Relaxed surfaces of Ta2Be3Zn (R-3m)

Miller indices refer to the conventional cell with roughly a = 4.7 Å, c = 11.5 Å. A slab's termination, or an adsorbate's site, needn't be the most stable one. Unless it was free, the lattice is the bulk crystal's, which may come from another functional.

A (10-11) slab (12 Be, 8 Ta and 4 Zn atoms), relaxed in r2SCAN+rVV10 with the first 8 atoms held:
24
Lattice="4.6838 0 0 -2.3275 4.0646 0 0 0 28.7937" pbc="T T F"
Ta 1.17 2.037 12.727
Be 3.52 0.675 13.201
Ta -1.141 3.377 13.676
Be 0.014 1.349 15.118
Zn 2.356 1.349 15.118
Be 1.193 3.382 15.118
Ta -1.157 3.386 16.561
Be 1.193 2.024 17.035
Zn -0.026 2.73 7.425
Be 1.155 0.671 7.695
Be 2.348 2.729 7.695
Ta 3.507 0.682 8.845
Be -1.14 3.376 9.414
Ta 1.189 2.026 9.813
Be 2.342 0.009 11.297
Zn 4.674 0.005 11.29
Be 3.512 2.027 11.297
Ta 3.546 0.66 17.523
Be 1.203 0.681 18.962
Zn 0.025 2.701 18.953
Be 2.364 2.682 18.962
Ta 3.545 0.66 20.334
Be -1.162 3.389 20.937
Ta 1.254 1.988 21.252

A (0001) slab (12 Be, 8 Ta and 4 Zn atoms), relaxed in r2SCAN+rVV10 with the first 8 atoms held:
24
Lattice="4.6982 0 0 -2.3491 4.0687 0 0 0 28.7562" pbc="T T F"
Ta 0 2.712 12.686
Zn 0 0 13.178
Ta 2.349 1.356 13.669
Be 0 1.356 15.087
Be -1.175 3.391 15.087
Be 1.175 3.391 15.087
Ta 2.349 1.356 16.505
Zn 0 2.712 16.996
Be -1.163 2.041 7.629
Be 1.163 2.041 7.629
Be 0 4.056 7.629
Ta 0 0 8.786
Zn 2.349 1.356 9.428
Ta 0 2.712 9.805
Be 1.165 0.673 11.285
Be 3.533 0.673 11.285
Be 2.349 2.723 11.285
Ta 0 0 17.496
Be -1.169 2.037 18.928
Be 1.169 2.037 18.928
Be 0 4.063 18.928
Ta 0 0 20.215
Zn 2.349 1.356 21.015
Ta 0 2.712 21.16

A (02-21) slab (36 Be, 24 Ta and 12 Zn atoms), relaxed in r2SCAN+rVV10:
72
Lattice="4.6982 0 0 0 15.5128 0 0 0 26.9181" pbc="T T F"
Zn 0 15.441 7.495
Ta 2.349 12.084 8.304
Ta 0 4.316 8.354
Be 1.168 1.667 8.613
Be 3.53 1.667 8.613
Be 2.349 5.723 8.608
Be 0 13.426 8.562
Ta 0 6.915 8.732
Be 1.21 9.4 8.683
Be 3.488 9.4 8.683
Ta 2.349 14.726 8.744
Zn 0 11.272 9.323
Zn 2.349 3.519 9.356
Ta 2.349 7.723 10.189
Ta 0 15.5 10.217
Be 2.349 1.418 10.491
Be 1.17 5.26 10.486
Be 3.529 5.26 10.486
Be 0 9.18 10.522
Be 1.186 13.019 10.46
Be 3.512 13.019 10.46
Ta 2.349 10.577 10.629
Ta 0 2.835 10.651
Zn 0 7.037 11.477
Zn 2.349 14.798 11.478
Ta 2.349 3.537 12.227
Ta 0 11.292 12.183
Be 1.178 1.06 12.472
Be 3.52 1.06 12.472
Be 0 4.92 12.494
Be 1.169 8.809 12.469
Be 3.529 8.809 12.469
Be 2.349 12.682 12.476
Ta 2.349 6.327 12.702
Ta 0 14.083 12.713
Zn 0 2.808 13.466
Zn 2.349 10.571 13.452
Ta 0 7.051 14.216
Ta 2.349 14.808 14.205
Be 0 0.696 14.442
Be 1.18 4.569 14.449
Be 3.518 4.569 14.449
Be 2.349 8.458 14.424
Be 1.171 12.319 14.446
Be 3.527 12.319 14.446
Ta 2.349 2.087 14.736
Ta 0 9.842 14.691
Zn 2.349 6.342 15.442
Zn 0 14.093 15.44
Ta 0 2.801 16.289
Ta 2.349 10.544 16.267
Be 2.349 4.198 16.397
Be 1.18 8.118 16.433
Be 3.519 8.118 16.433
Be 0 11.96 16.427
Be 1.163 0.36 16.459
Be 3.535 0.36 16.459
Ta 0 5.656 16.729
Ta 2.349 13.391 16.701
Zn 2.349 2.106 17.595
Zn 0 9.859 17.562
Be 1.139 3.979 18.235
Be 3.559 3.979 18.235
Ta 2.349 6.464 18.186
Ta 0 14.165 18.174
Be 0 7.655 18.31
Be 1.181 11.711 18.305
Be 3.517 11.711 18.305
Be 2.349 15.465 18.356
Ta 0 1.294 18.614
Ta 2.349 9.063 18.564
Zn 2.349 13.45 19.423

A (01-12) slab (30 Be, 20 Ta and 10 Zn atoms), relaxed in r2SCAN+rVV10 with the first 26 atoms held:
60
Lattice="6.6341 0 0 0.0203 6.634 0 0 0 31.485" pbc="T T F"
Ta 0.806 2.519 12.409
Ta 4.133 5.836 12.409
Be 1.633 0.025 13.246
Be 3.297 1.684 13.246
Be 4.96 3.342 13.246
Be 6.624 5.001 13.246
Ta 5.788 0.849 14.084
Ta 2.481 4.166 14.084
Zn 3.287 0.031 14.905
Be 1.633 1.689 14.905
Zn 6.614 3.348 14.905
Be 4.96 5.006 14.905
Ta 4.113 2.529 15.726
Ta 0.806 5.846 15.726
Be 4.94 0.036 16.563
Be 6.604 1.694 16.563
Be 1.633 3.353 16.563
Be 3.297 5.011 16.563
Ta 2.46 0.859 17.401
Ta 5.788 4.176 17.401
Zn 6.593 0.041 18.222
Be 4.94 1.699 18.222
Zn 3.287 3.358 18.222
Be 1.633 5.016 18.222
Ta 0.786 2.539 19.043
Ta 4.113 5.856 19.043
Ta 2.521 4.126 7.74
Zn 3.327 0.021 8.232
Zn 6.623 3.307 8.232
Be 1.72 1.726 8.475
Be 4.923 4.92 8.475
Ta 0.847 5.804 9.044
Ta 4.103 2.538 9.088
Be 0.014 1.704 9.978
Be 1.64 3.36 9.996
Be 3.29 5.004 9.996
Be 4.95 6.625 9.978
Ta 2.475 0.829 10.763
Ta 5.819 4.163 10.763
Zn 6.609 0.025 11.587
Be 4.971 1.669 11.589
Zn 3.317 3.328 11.605
Be 1.645 5.003 11.601
Be 1.598 0.036 19.866
Be 3.286 1.718 19.866
Be 4.959 3.38 19.887
Be 6.587 5.003 19.887
Ta 5.776 0.864 20.724
Ta 2.466 4.178 20.724
Zn 3.259 0.058 21.451
Be 1.618 1.704 21.467
Be 4.922 5.045 21.492
Zn 6.576 3.386 21.608
Ta 4.058 2.526 22.418
Ta 0.809 5.902 22.417
Be 4.909 0.127 23.043
Be 0.027 1.597 23.047
Be 1.731 3.295 23.046
Be 3.205 5.042 23.043
Ta 2.42 0.901 23.793

A (01-15) slab (36 Be, 24 Ta and 12 Zn atoms), relaxed in r2SCAN+rVV10:
72
Lattice="4.6982 0 0 0 15.5648 0 0 0 26.878" pbc="T T F"
Be 2.349 2.778 7.784
Zn 2.349 4.961 8.294
Ta 0 6.332 8.294
Zn 0 12.711 8.348
Ta 2.349 14.129 8.322
Be 1.209 1.081 8.567
Be 3.489 1.081 8.567
Be 1.12 8.85 8.614
Be 3.578 8.85 8.614
Ta 0 3.534 8.72
Ta 2.349 11.402 8.748
Be 2.349 7.017 9.437
Be 0 14.844 9.463
Ta 2.349 2.836 10.23
Ta 0 10.644 10.187
Be 1.168 5.276 10.406
Be 3.53 5.276 10.406
Be 1.18 13.079 10.43
Be 3.518 13.079 10.43
Zn 0 1.383 10.489
Zn 2.349 9.186 10.479
Ta 0 7.714 10.607
Ta 2.349 15.49 10.646
Be 0 3.511 11.453
Be 2.349 11.31 11.451
Ta 2.349 7.043 12.181
Ta 0 14.816 12.24
Zn 0 5.626 12.436
Be 1.179 9.519 12.449
Be 3.519 9.519 12.449
Be 1.171 1.72 12.463
Be 3.528 1.72 12.463
Zn 2.349 13.41 12.456
Ta 2.349 4.199 12.691
Ta 0 11.97 12.677
Be 0 7.738 13.43
Be 2.349 15.523 13.448
Ta 0 3.497 14.187
Ta 2.349 11.291 14.201
Zn 2.349 2.07 14.442
Be 1.178 5.976 14.415
Be 3.52 5.976 14.415
Zn 0 9.85 14.422
Be 1.17 13.741 14.429
Be 3.528 13.741 14.429
Ta 2.349 8.445 14.638
Ta 0 0.653 14.697
Be 2.349 4.185 15.425
Be 0 11.951 15.427
Ta 0 7.771 16.232
Ta 2.349 15.547 16.271
Zn 2.349 6.313 16.389
Be 1.169 10.181 16.448
Be 3.529 10.181 16.448
Zn 0 14.075 16.399
Be 1.181 2.42 16.472
Be 3.517 2.42 16.472
Ta 0 4.86 16.648
Ta 2.349 12.616 16.691
Be 0 0.679 17.441
Be 2.349 8.417 17.415
Ta 0 11.859 18.13
Ta 2.349 4.162 18.158
Be 1.14 6.615 18.311
Be 3.558 6.615 18.311
Be 1.229 14.41 18.264
Be 3.469 14.41 18.264
Zn 2.349 10.549 18.53
Ta 2.349 1.364 18.584
Zn 0 2.735 18.584
Ta 0 9.131 18.556
Be 0 4.918 19.094

A (11-23) slab (36 Be, 24 Ta and 12 Zn atoms), relaxed in r2SCAN+rVV10:
72
Lattice="4.6838 0 0 0.0287 15.5777 0 0 0 26.9047" pbc="T T F"
Be 3.539 1.618 7.769
Zn 2.3 3.498 8.347
Ta 3.502 6.056 8.316
Ta 1.205 13.857 8.274
Zn 4.698 11.251 8.393
Be 3.597 15.208 8.506
Be 4.662 3.442 8.602
Be 1.214 7.447 8.555
Ta 1.164 0.983 8.732
Ta 3.468 8.713 8.735
Be 2.358 11.297 8.652
Be 1.182 5.286 9.449
Be 3.566 13.124 9.441
Ta 3.546 1.743 10.21
Ta 1.228 9.517 10.176
Be 1.2 3.193 10.46
Zn 0.031 7.055 10.497
Be 2.371 7.052 10.478
Be 3.571 10.973 10.475
Be 0.062 14.849 10.462
Zn 2.397 14.857 10.482
Ta 1.21 12.405 10.621
Ta 3.512 4.622 10.65
Be 1.185 1.044 11.465
Be 3.54 8.825 11.462
Ta 1.214 5.298 12.228
Ta 3.583 13.076 12.181
Be 0.043 10.612 12.449
Zn 2.385 10.613 12.439
Zn 0.023 2.838 12.453
Be 2.362 2.838 12.458
Be 3.546 6.706 12.484
Be 1.229 14.5 12.468
Ta 3.531 0.348 12.723
Ta 1.201 8.148 12.711
Be 1.23 12.383 13.45
Be 3.54 4.595 13.455
Ta 1.21 1.051 14.181
Ta 3.569 8.83 14.194
Be 3.541 2.477 14.436
Be 1.224 10.271 14.42
Be 2.408 14.139 14.447
Be 0.043 6.366 14.455
Zn 2.385 6.364 14.466
Zn 0.064 14.14 14.451
Ta 1.187 3.901 14.723
Ta 3.556 11.679 14.677
Be 3.556 0.355 15.439
Be 1.23 8.152 15.442
Ta 3.56 4.572 16.284
Ta 1.258 12.355 16.254
Be 0.024 2.128 16.443
Zn 2.373 2.121 16.423
Be 1.199 6.004 16.43
Zn 0.056 9.923 16.408
Be 2.399 9.925 16.426
Be 3.57 13.785 16.444
Ta 3.543 7.46 16.728
Ta 1.224 15.235 16.695
Be 1.204 3.853 17.464
Be 3.588 11.692 17.455
Ta 3.577 0.417 18.173
Ta 1.302 8.264 18.17
Be 2.412 5.68 18.252
Be 3.556 9.53 18.349
Be 0.108 13.535 18.303
Be 1.173 1.77 18.398
Zn 0.072 5.726 18.512
Ta 3.565 3.121 18.63
Ta 1.268 10.921 18.588
Zn 2.47 13.479 18.558
Be 1.231 15.359 19.136

A (11-20) slab (15 Be, 10 Ta and 5 Zn atoms), relaxed in r2SCAN+rVV10:
30
Lattice="4.6838 0 0 -0.0287 6.634 0 0 0 26.6454" pbc="T T F"
Be 3.444 4.844 7.724
Zn 0.004 0.018 8.516
Ta 1.132 4.159 8.64
Ta 3.509 2.527 8.674
Be 2.342 6.568 8.772
Be 1.156 1.657 9.771
Be 3.521 4.996 9.895
Ta 1.159 5.817 10.945
Ta 3.504 0.86 10.963
Be -0.014 3.328 10.961
Zn 2.319 3.328 10.982
Be 1.167 1.669 12.148
Be 3.489 4.986 12.167
Zn 0.004 0.013 13.323
Be 2.343 0.018 13.323
Ta 3.517 2.497 13.323
Ta 1.143 4.154 13.323
Be 1.167 1.669 14.498
Be 3.489 4.986 14.479
Ta 3.504 0.86 15.683
Be -0.014 3.328 15.685
Zn 2.319 3.328 15.663
Ta 1.159 5.817 15.7
Be 3.521 4.996 16.751
Be 1.156 1.657 16.874
Be 2.342 6.568 17.873
Ta 3.509 2.527 17.972
Ta 1.132 4.159 18.005
Zn 0.004 0.018 18.129
Be 3.444 4.844 18.921
